Relaxed structures from a DFT study of C on Si's site next to interstitial Cr in Si (Fd-3m)

They can include metastable forms, forms that only their symmetry keeps from distorting, and reference structures, such as a clean host or a free molecule. Many lattices were held, and may come from another functional. Learned potentials proposed many of the starting structures, and made any amorphous part.

A supercell with the defect (1 C, 1 Cr and 215 Si atoms, net moment 4 μB), relaxed in r2SCAN:
217
Lattice="16.3327 0 0 0 0 16.3327 0 -16.3327 0" pbc="T T T"
Si 0.615 -15.65 0.58
Si 14.333 -1.981 0.583
Si 6.124 -15.651 0.678
Si 3.402 -12.93 0.678
Si 8.813 -12.904 0.691
Si 14.267 -12.88 0.727
Si 0.675 -10.216 0.678
Si 6.105 -10.195 0.683
Si 11.556 -10.193 0.692
Si 3.395 -7.48 0.677
Si 8.841 -7.474 0.68
Si 14.292 -7.489 0.681
Si 0.68 -4.758 0.668
Si 6.129 -4.752 0.674
Si 11.573 -4.761 0.675
Si 3.399 -2.038 0.671
Si 8.876 -2.029 0.671
Si 11.454 -15.534 0.793
Si 4.76 -14.29 2.039
Si 15.644 -14.287 2.01
Si 2.04 -11.57 2.04
Si 15.649 -8.851 2.043
Si 4.749 -8.838 2.047
Si 10.198 -8.832 2.049
Si 2.034 -6.12 2.041
Si 7.481 -6.114 2.041
Si 12.933 -6.12 2.036
Si 4.761 -3.395 2.036
Si 10.213 -3.401 2.035
Si 15.661 -3.358 2.004
Si 1.995 -0.668 1.982
Si 7.494 -0.674 2.034
Si 12.926 -0.639 1.999
Si 10.11 -14.228 2.14
Si 7.457 -11.552 2.054
Si 12.912 -11.533 2.077
Si 3.374 -15.653 3.372
Si 14.292 -15.64 3.384
Si 0.675 -12.938 3.389
Si 6.105 -12.927 3.415
Si 11.558 -12.903 3.436
Si 3.392 -10.207 3.407
Si 8.837 -10.2 3.41
Si 14.282 -10.189 3.427
Si 0.676 -7.487 3.401
Si 6.121 -7.481 3.402
Si 11.567 -7.474 3.407
Si 3.403 -4.762 3.396
Si 8.846 -4.757 3.401
Si 14.291 -4.737 3.375
Si 0.683 -2.026 3.388
Si 6.128 -2.038 3.393
Si 11.576 -2.027 3.372
Si 8.796 -15.648 3.452
Si 15.648 -6.115 4.75
Si 12.93 -3.387 4.748
Si 4.755 -0.674 4.744
Si 2.036 -14.291 4.756
Si 7.447 -14.283 4.801
Si 12.929 -14.289 4.762
Si 4.748 -11.566 4.775
Si 10.193 -11.552 4.791
Si 15.649 -11.575 4.759
Si 2.032 -8.848 4.769
Si 7.478 -8.841 4.769
Si 12.923 -8.831 4.779
Si 4.761 -6.123 4.763
Si 10.205 -6.115 4.765
Si 2.041 -3.399 4.751
Si 7.486 -3.396 4.761
Si 10.213 -0.674 4.755
Si 15.648 -0.673 4.751
Si 0.679 -15.653 6.119
Si 6.099 -15.656 6.15
Si 11.572 -15.653 6.125
Si 3.39 -12.937 6.134
Si 8.834 -12.929 6.143
Si 14.292 -12.934 6.127
Si 0.676 -10.221 6.129
Si 6.119 -10.209 6.131
Si 11.566 -10.197 6.143
Si 3.402 -7.491 6.124
Si 8.846 -7.483 6.127
Si 14.293 -7.485 6.134
Si 0.684 -4.767 6.113
Si 6.128 -4.764 6.121
Si 11.574 -4.754 6.119
Si 3.409 -2.043 6.111
Si 8.855 -2.04 6.119
Si 14.295 -2.039 6.116
Si 4.742 -14.296 7.509
Si 10.211 -14.293 7.49
Si 15.652 -14.297 7.489
Si 2.029 -11.58 7.501
Si 7.475 -11.569 7.501
Si 12.931 -11.572 7.49
Si 4.759 -8.851 7.492
Si 15.645 -8.874 7.5
Si 10.202 -8.84 7.499
Si 2.041 -6.133 7.482
Si 7.486 -6.125 7.487
Si 12.931 -6.122 7.483
Si 4.77 -3.403 7.479
Si 10.212 -3.398 7.486
Si 15.657 -3.408 7.471
Si 2.05 -0.684 7.471
Si 7.504 -0.678 7.492
Si 12.936 -0.681 7.483
Si 11.571 -12.933 8.848
Si 0.684 -7.509 8.843
Si 6.127 -7.492 8.848
Si 3.412 -4.775 8.838
Si 8.853 -4.765 8.845
Si 14.302 -4.774 8.837
Si 0.7 -2.057 8.822
Si 6.138 -2.045 8.84
Si 11.58 -2.043 8.849
Si 3.383 -15.662 8.867
Si 8.878 -15.659 8.874
Si 14.298 -15.664 8.851
Si 0.67 -12.946 8.87
Si 6.117 -12.939 8.861
Si 3.401 -10.221 8.852
Si 8.843 -10.21 8.857
Si 14.292 -10.249 8.885
Si 11.573 -7.483 8.853
Si 2.013 -14.312 10.238
Si 7.496 -14.295 10.212
Si 12.936 -14.29 10.206
Si 4.752 -11.581 10.223
Si 10.211 -11.573 10.21
Si 2.036 -8.87 10.216
Si 7.482 -8.851 10.217
Si 12.93 -8.856 10.212
Si 4.768 -6.134 10.209
Si 10.21 -6.122 10.215
Si 15.658 -6.146 10.196
Si 2.056 -3.414 10.195
Si 7.498 -3.403 10.207
Si 12.939 -3.417 10.192
Si 4.779 -0.685 10.199
Si 15.682 -0.703 10.183
Si 15.633 -11.638 10.277
Si 10.269 -0.674 10.253
Si 0.705 -4.8 11.546
Si 14.344 -2.092 11.528
Si 0.648 -15.678 11.603
Si 6.13 -15.654 11.57
Si 11.671 -15.655 11.634
Si 3.382 -12.945 11.582
Si 8.863 -12.943 11.574
Si 0.669 -10.234 11.582
Si 6.124 -10.223 11.576
Si 11.573 -10.219 11.575
Si 3.409 -7.509 11.568
Si 8.851 -7.491 11.573
Si 14.294 -7.496 11.569
Si 6.137 -4.77 11.565
Si 11.581 -4.76 11.569
Si 3.428 -2.057 11.551
Si 8.86 -2.029 11.565
Si 14.283 -13.042 11.673
Si 4.763 -14.297 12.931
Si 10.241 -14.292 12.938
Si 7.494 -11.579 12.933
Si 12.925 -11.585 12.943
Si 4.752 -8.875 12.938
Si 10.209 -8.854 12.934
Si 15.648 -8.858 12.936
Si 2.056 -6.145 12.926
Si 7.5 -6.12 12.931
Si 12.934 -6.13 12.928
Si 4.779 -3.41 12.925
Si 10.246 -3.36 12.919
Si 15.686 -3.446 12.899
Si 2.068 -0.703 12.901
Si 7.497 -0.676 12.932
Si 13.241 -0.593 12.934
Si 1.974 -11.638 12.951
Si 15.487 -14.584 13.095
C 14.566 -15.999 14.016
Si 0.722 -2.09 14.241
Si 11.668 -1.984 14.248
Si 3.399 -15.661 14.285
Si 8.864 -15.643 14.288
Si 0.577 -13.041 14.3
Si 6.124 -12.935 14.291
Si 11.524 -12.883 14.315
Si 3.366 -10.248 14.292
Si 8.824 -10.191 14.299
Si 14.286 -10.218 14.298
Si 0.682 -7.494 14.29
Si 6.116 -7.485 14.289
Si 11.571 -7.489 14.291
Si 3.412 -4.773 14.281
Si 14.306 -4.771 14.278
Si 8.874 -4.739 14.287
Si 6.132 -2.04 14.287
Si 15.647 -0.59 15.343
Cr 13.139 -0.148 15.443
Si 2.045 -14.287 15.647
Si 10.213 -6.121 15.647
Si 15.655 -6.13 15.65
Si 2.058 -3.415 15.644
Si 7.501 -3.389 15.648
Si 12.943 -3.405 15.64
Si 4.767 -0.68 15.646
Si 7.489 -14.291 15.653
Si 4.761 -11.571 15.652
Si 15.641 -11.584 15.66
Si 10.173 -11.535 15.669
Si 2.038 -8.854 15.654
Si 7.47 -8.832 15.657
Si 12.928 -8.849 15.656
Si 4.767 -6.121 15.651
Si 10.249 -0.642 15.654
Si 12.802 -14.142 15.781

A supercell with the defect (1 C, 1 Cr and 63 Si atoms, net moment 4 μB), relaxed in r2SCAN:
65
Lattice="10.8884 0 0 0 0 10.8885 0 -10.8885 0" pbc="T T T"
Si 3.459 -7.525 0.642
Si 6.147 -10.262 0.66
Si 0.694 -10.201 0.688
Si 8.878 -7.489 0.657
Si 0.779 -4.768 0.729
Si 6.084 -4.782 0.721
Si 8.851 -2.065 0.692
Si 3.395 -2.146 0.77
Si 4.799 -8.892 2.006
Si 10.231 -8.825 2.039
Si 7.519 -6.135 2.013
Si 2.351 -6.031 2.038
Si 10.247 -3.408 2.041
Si 2.044 -0.692 2.045
Si 7.455 -0.744 2.057
Si 4.596 -3.683 2.21
C 3.668 -5.1 3.138
Si 6.162 -7.524 3.347
Si 3.416 -10.216 3.39
Si 8.825 -10.207 3.403
Si 0.77 -7.435 3.357
Si 8.865 -4.761 3.39
Si 6.037 -2.146 3.409
Si 0.644 -1.999 3.419
Si 4.767 -6.029 4.456
Cr 2.258 -5.598 4.547
Si 2.056 -8.846 4.751
Si 7.494 -8.836 4.765
Si 10.248 -6.088 4.759
Si 7.5 -3.397 4.756
Si 4.762 -0.692 4.762
Si 10.186 -0.648 4.775
Si 1.919 -3.259 4.887
Si 3.448 -7.433 6.038
Si 6.075 -4.765 6.027
Si 0.677 -10.188 6.127
Si 6.116 -10.199 6.112
Si 8.87 -7.469 6.107
Si 8.819 -2.013 6.131
Si 0.568 -4.66 6.235
Si 3.386 -1.997 6.162
Si 2.044 -6.086 7.446
Si 7.468 -6.109 7.434
Si 4.764 -3.405 7.448
Si 4.765 -8.823 7.465
Si 10.206 -8.83 7.485
Si 7.459 -0.664 7.495
Si 2.029 -0.647 7.508
Si 10.11 -3.344 7.583
Si 8.85 -10.207 8.843
Si 0.696 -7.471 8.822
Si 6.149 -7.488 8.818
Si 3.415 -4.76 8.829
Si 6.114 -2.064 8.846
Si 3.402 -10.208 8.87
Si 8.798 -4.773 8.896
Si 0.674 -2.014 8.875
Si 7.495 -8.854 10.2
Si 2.04 -8.836 10.199
Si 4.792 -6.134 10.175
Si 10.26 -6.112 10.224
Si 2.049 -3.396 10.195
Si 4.749 -0.744 10.242
Si 10.198 -0.665 10.233
Si 7.444 -3.411 10.251

A supercell with the defect (1 C, 1 Cr and 63 Si atoms, net moment 4 μB), relaxed in HSE06:
65
Lattice="10.8884 0 0 0 0 10.8885 0 -10.8885 0" pbc="T T T"
Si 3.466 -7.532 0.635
Si 6.148 -10.267 0.658
Si 0.694 -10.201 0.689
Si 8.879 -7.49 0.656
Si 0.785 -4.77 0.733
Si 6.086 -4.782 0.72
Si 8.852 -2.069 0.693
Si 3.396 -2.15 0.774
Si 4.802 -8.898 2.003
Si 10.231 -8.825 2.04
Si 7.522 -6.135 2.01
Si 2.369 -6.038 2.031
Si 10.25 -3.41 2.044
Si 2.044 -0.692 2.046
Si 7.455 -0.748 2.058
Si 4.598 -3.691 2.208
C 3.68 -5.112 3.127
Si 6.17 -7.533 3.34
Si 3.415 -10.217 3.391
Si 8.822 -10.207 3.404
Si 0.773 -7.434 3.354
Si 8.864 -4.762 3.391
Si 6.033 -2.15 3.409
Si 0.635 -1.989 3.421
Si 4.775 -6.038 4.438
Cr 2.258 -5.568 4.547
Si 2.055 -8.846 4.752
Si 7.495 -8.838 4.766
Si 10.247 -6.086 4.762
Si 7.499 -3.397 4.756
Si 4.76 -0.693 4.762
Si 10.181 -0.643 4.777
Si 1.906 -3.233 4.899
Si 3.452 -7.433 6.035
Si 6.071 -4.768 6.02
Si 0.676 -10.187 6.129
Si 6.115 -10.201 6.112
Si 8.87 -7.47 6.107
Si 8.815 -2.013 6.133
Si 0.56 -4.65 6.245
Si 3.383 -1.988 6.17
Si 2.042 -6.085 7.447
Si 7.467 -6.109 7.431
Si 4.76 -3.407 7.445
Si 4.765 -8.824 7.465
Si 10.206 -8.83 7.485
Si 7.457 -0.665 7.496
Si 2.028 -0.642 7.514
Si 10.102 -3.339 7.592
Si 8.849 -10.208 8.843
Si 0.696 -7.471 8.822
Si 6.15 -7.488 8.815
Si 3.414 -4.76 8.83
Si 6.112 -2.069 8.844
Si 3.402 -10.207 8.874
Si 8.794 -4.775 8.899
Si 0.672 -2.012 8.878
Si 7.495 -8.855 10.199
Si 2.039 -8.836 10.198
Si 4.795 -6.134 10.172
Si 10.262 -6.111 10.225
Si 2.049 -3.396 10.195
Si 4.748 -0.748 10.241
Si 10.197 -0.664 10.235
Si 7.444 -3.412 10.251

A supercell with the defect (1 C, 1 Cr and 63 Si atoms, net moment 4 μB), relaxed in PBEsol:
65
Lattice="10.8884 0 0 0 0 10.8885 0 -10.8885 0" pbc="T T T"
Si 6.147 -10.262 0.66
Si 0.692 -10.195 0.686
Si 3.452 -7.517 0.654
Si 8.874 -7.484 0.655
Si 0.775 -4.769 0.729
Si 6.065 -4.777 0.741
Si 8.85 -2.064 0.69
Si 3.394 -2.148 0.774
Si 4.798 -8.89 2.006
Si 10.224 -8.823 2.04
Si 7.514 -6.132 2.016
Si 10.245 -3.408 2.037
Si 2.043 -0.687 2.04
Si 2.335 -6.017 2.054
Si 7.454 -0.747 2.058
Si 4.57 -3.679 2.238
C 3.614 -5.07 3.193
Si 0.771 -7.433 3.346
Si 3.417 -10.215 3.39
Si 8.825 -10.211 3.404
Si 6.151 -7.517 3.351
Si 8.87 -4.763 3.39
Si 6.035 -2.148 3.413
Si 0.659 -2.014 3.413
Si 4.753 -6.018 4.471
Cr 2.245 -5.668 4.561
Si 2.061 -8.836 4.746
Si 7.494 -8.83 4.766
Si 10.265 -6.083 4.756
Si 7.503 -3.4 4.757
Si 1.977 -3.311 4.827
Si 4.767 -0.687 4.764
Si 10.198 -0.656 4.772
Si 3.459 -7.431 6.037
Si 6.074 -4.767 6.032
Si 0.681 -10.182 6.122
Si 6.118 -10.193 6.115
Si 8.879 -7.463 6.102
Si 3.39 -2.013 6.146
Si 8.823 -2.013 6.129
Si 0.589 -4.647 6.214
Si 2.048 -6.08 7.429
Si 7.47 -6.11 7.433
Si 4.768 -3.404 7.449
Si 4.763 -8.823 7.473
Si 10.207 -8.828 7.483
Si 2.03 -0.656 7.494
Si 7.461 -0.663 7.495
Si 10.115 -3.345 7.579
Si 8.852 -10.206 8.841
Si 0.702 -7.463 8.81
Si 6.149 -7.485 8.822
Si 3.415 -4.76 8.825
Si 6.117 -2.063 8.847
Si 3.4 -10.215 8.87
Si 8.796 -4.776 8.898
Si 0.676 -2.013 8.872
Si 7.495 -8.855 10.2
Si 2.038 -8.83 10.197
Si 4.788 -6.131 10.181
Si 10.262 -6.111 10.221
Si 2.05 -3.397 10.193
Si 4.748 -0.747 10.244
Si 10.198 -0.663 10.232
Si 7.436 -3.413 10.259

A supercell with the defect (1 C, 1 Cr and 63 Si atoms, net moment 4 μB), relaxed in RPBE:
65
Lattice="10.8884 0 0 0 0 10.8885 0 -10.8885 0" pbc="T T T"
Si 3.456 -7.523 0.647
Si 6.148 -10.262 0.659
Si 0.692 -10.198 0.686
Si 8.875 -7.485 0.656
Si 0.775 -4.77 0.728
Si 6.075 -4.778 0.732
Si 8.85 -2.065 0.69
Si 3.396 -2.144 0.771
Si 4.799 -8.892 2.006
Si 10.225 -8.825 2.038
Si 7.516 -6.133 2.016
Si 2.339 -6.025 2.043
Si 10.245 -3.409 2.038
Si 2.044 -0.688 2.042
Si 7.455 -0.744 2.058
Si 4.585 -3.673 2.222
C 3.639 -5.076 3.167
Si 6.157 -7.523 3.35
Si 0.768 -7.437 3.347
Si 3.417 -10.215 3.391
Si 8.826 -10.209 3.403
Si 8.867 -4.763 3.391
Si 6.037 -2.143 3.409
Si 0.652 -2.007 3.414
Si 4.762 -6.025 4.468
Cr 2.246 -5.637 4.56
Si 2.059 -8.84 4.748
Si 7.495 -8.834 4.767
Si 10.257 -6.087 4.757
Si 7.501 -3.398 4.755
Si 4.765 -0.689 4.762
Si 10.193 -0.653 4.773
Si 1.946 -3.284 4.859
Si 3.458 -7.435 6.041
Si 6.076 -4.767 6.03
Si 0.681 -10.185 6.124
Si 6.117 -10.196 6.114
Si 8.875 -7.466 6.105
Si 8.82 -2.013 6.129
Si 0.574 -4.654 6.23
Si 3.39 -2.005 6.153
Si 2.047 -6.085 7.438
Si 7.47 -6.109 7.433
Si 4.766 -3.406 7.448
Si 4.765 -8.825 7.472
Si 10.207 -8.83 7.484
Si 2.031 -0.652 7.501
Si 7.46 -0.664 7.495
Si 10.11 -3.342 7.584
Si 8.851 -10.206 8.841
Si 0.699 -7.468 8.816
Si 6.15 -7.484 8.82
Si 3.414 -4.76 8.827
Si 6.115 -2.065 8.846
Si 3.403 -10.212 8.871
Si 8.796 -4.776 8.898
Si 0.676 -2.013 8.873
Si 7.495 -8.854 10.199
Si 2.038 -8.834 10.198
Si 4.79 -6.132 10.178
Si 10.261 -6.111 10.222
Si 2.049 -3.396 10.194
Si 4.748 -0.746 10.242
Si 10.198 -0.664 10.232
Si 7.44 -3.412 10.255
